Relaxed structures: P63/mmc Zr(10-10) on Pnma NiSi(011)

2 cells of Zr(10-10) on 1 of NiSi(011), with [0001] along [100]; the film is strained by +0.2% and −0.6% in the plane and +0.2% along its normal. The learned potential PET-MAD placed the film on the substrate, for up to three pairs of terminations. DFT then relaxed up to 6 Å on each side of the interface, with the rest of the substrate held and the rest of the film rigid, and the same atoms of each slab alone.

The interface (Ni20Si20Zr20), relaxed in r2SCAN+rVV10:
60
Lattice="5.109 0 0 0 6.486 0 0 0 40.32" pbc="T T F"
Si 0.875 1.439 7.045
Si 1.681 4.678 7.036
Ni 2.554 0.145 7.768
Ni 5.108 3.39 7.767
Ni 2.486 2.756 8.014
Ni 0.07 5.998 8.007
Si 4.177 1.446 8.689
Si 3.487 4.692 8.687
Si 0.937 2.918 9.752
Si 1.618 6.159 9.751
Ni 2.607 1.607 10.485
Ni 5.057 4.851 10.486
Ni 0.027 1.036 10.812
Ni 2.529 4.28 10.816
Si 4.188 2.966 11.597
Si 3.477 6.21 11.595
Si 1.64 1.331 12.538
Si 0.914 4.574 12.538
Ni 5.068 0.033 13.314
Ni 2.595 3.276 13.314
Ni 0.041 2.69 13.664
Ni 2.513 5.933 13.664
Si 3.469 1.392 14.441
Si 4.195 4.635 14.441
Si 1.65 3.014 15.409
Si 0.905 6.257 15.409
Ni 5.074 1.713 16.189
Ni 2.59 4.956 16.189
Ni 2.511 1.122 16.503
Ni 0.044 4.365 16.503
Si 3.487 3.064 17.305
Si 4.177 6.307 17.305
Si 0.929 1.397 18.291
Si 1.627 4.64 18.291
Ni 2.579 0.053 19.09
Ni 5.086 3.296 19.089
Ni 2.505 2.784 19.337
Ni 0.051 6.027 19.337
Si 4.066 1.414 20.123
Si 3.599 4.657 20.123
Zr 1.359 1.339 21.292
Zr 1.198 4.582 21.292
Zr 3.806 2.993 22.307
Zr 3.86 6.235 22.307
Zr 1.265 2.952 24.121
Zr 1.295 6.195 24.121
Zr 3.833 1.338 25.097
Zr 3.839 4.581 25.097
Zr 1.282 1.336 26.949
Zr 1.282 4.579 26.949
Zr 3.836 2.958 27.885
Zr 3.836 6.2 27.885
Zr 1.278 2.954 29.742
Zr 1.278 6.197 29.742
Zr 3.832 1.333 30.653
Zr 3.832 4.577 30.653
Zr 1.281 1.327 32.462
Zr 1.281 4.569 32.462
Zr 3.834 2.952 33.348
Zr 3.834 6.195 33.348

The strained slab of P63/mmc Zr(10-10) alone (Zr20), relaxed in r2SCAN+rVV10:
20
Lattice="5.109 0 0 0 6.486 0 0 0 25.6" pbc="T T F"
Zr 1.292 1.309 6.807
Zr 1.292 4.575 6.818
Zr 3.847 2.943 7.712
Zr 3.844 6.189 7.704
Zr 1.292 2.946 9.52
Zr 1.291 6.191 9.524
Zr 3.846 1.324 10.496
Zr 3.846 4.566 10.494
Zr 1.295 1.319 12.331
Zr 1.295 4.562 12.331
Zr 3.85 2.941 13.267
Zr 3.85 6.184 13.267
Zr 1.291 2.938 15.124
Zr 1.291 6.181 15.124
Zr 3.845 1.317 16.035
Zr 3.845 4.56 16.035
Zr 1.295 1.31 17.844
Zr 1.295 4.553 17.844
Zr 3.847 2.936 18.73
Zr 3.847 6.179 18.73
